Relaxed crystal structures

Rb2O3(ClO4) (P21/m), relaxed in r2SCAN:
{"group": "P2_1/m", "cell": {"a": 8.516, "b": 5.694, "c": 7.638, "beta": 83.98}, "sites": [["Rb", "2e", 0.2322, 0.25, 0.1343], ["Rb", "2e", 0.6849, 0.25, 0.4164], ["Cl", "2e", 0.0457, 0.25, 0.7176], ["O", "2e", 0.8755, 0.25, 0.7171], ["O", "2e", 0.1215, 0.25, 0.5388], ["O", "4f", 0.0925, 0.0422, 0.8091], ["O", "2e", 0.515, 0.25, 0.8406], ["O", "4f", 0.5229, 0.0522, 0.7443]]}

Rb2O3(ClO4) (Amm2), relaxed in r2SCAN:
{"group": "Amm2", "cell": {"a": 8.066, "b": 6.098, "c": 6.991}, "sites": [["Rb", "4c", 0.2678, 0, 0], ["Cl", "2a", 0, 0, 0.4678], ["O", "2b", 0.5, 0, 0.4065], ["O", "4c", 0.1483, 0, 0.5834], ["O", "4d", 0, 0.1936, 0.3462], ["O", "4e", 0.5, 0.1843, 0.2999]]}

Rb2O3(ClO4) (Amm2), relaxed in HSE06:
{"group": "Amm2", "cell": {"a": 8.375, "b": 6.006, "c": 7.476}, "sites": [["Rb", "4c", 0.2755, 0, 0], ["Cl", "2a", 0, 0, 0.5146], ["O", "2b", 0.5, 0, 0.3953], ["O", "4c", 0.1416, 0, 0.6227], ["O", "4d", 0, 0.1956, 0.4031], ["O", "4e", 0.5, 0.1845, 0.2978]]}

RbO4 (I-42m), relaxed in r2SCAN:
{"group": "I-42m", "cell": {"a": 8.983, "c": 7.538}, "sites": [["Rb", "2a", 0, 0, 0], ["Rb", "4c", 0, 0.5, 0], ["O", "8i", 0.2196, 0.2196, 0.2951], ["O", "16j", 0.0868, 0.2616, 0.2391]]}

Rb2O3(ClO4) (Pmn21), relaxed in r2SCAN:
{"group": "Pmn2_1", "cell": {"a": 5.601, "b": 9.176, "c": 7.669}, "sites": [["Rb", "2a", 0, 0.906, 0.162], ["Rb", "2a", 0, 0.4352, 0.3589], ["Cl", "2a", 0, 0.8186, 0.6959], ["O", "2a", 0, 0.6693, 0.6372], ["O", "2a", 0, 0.9183, 0.5495], ["O", "4b", 0.2111, 0.8451, 0.8018], ["O", "2a", 0, 0.3432, 0.7952], ["O", "4b", 0.2009, 0.3417, 0.6993]]}

Rb2O3(ClO4) (Imm2), relaxed in r2SCAN:
{"group": "Imm2", "cell": {"a": 8.077, "b": 6.17, "c": 6.71}, "sites": [["Rb", "4c", 0.2468, 0, 0], ["Cl", "2a", 0, 0, 0.4422], ["O", "4c", 0.1481, 0, 0.5616], ["O", "4d", 0, 0.1916, 0.3141], ["O", "2b", 0, 0.5, 0.9393], ["O", "4d", 0, 0.3186, 0.8282]]}
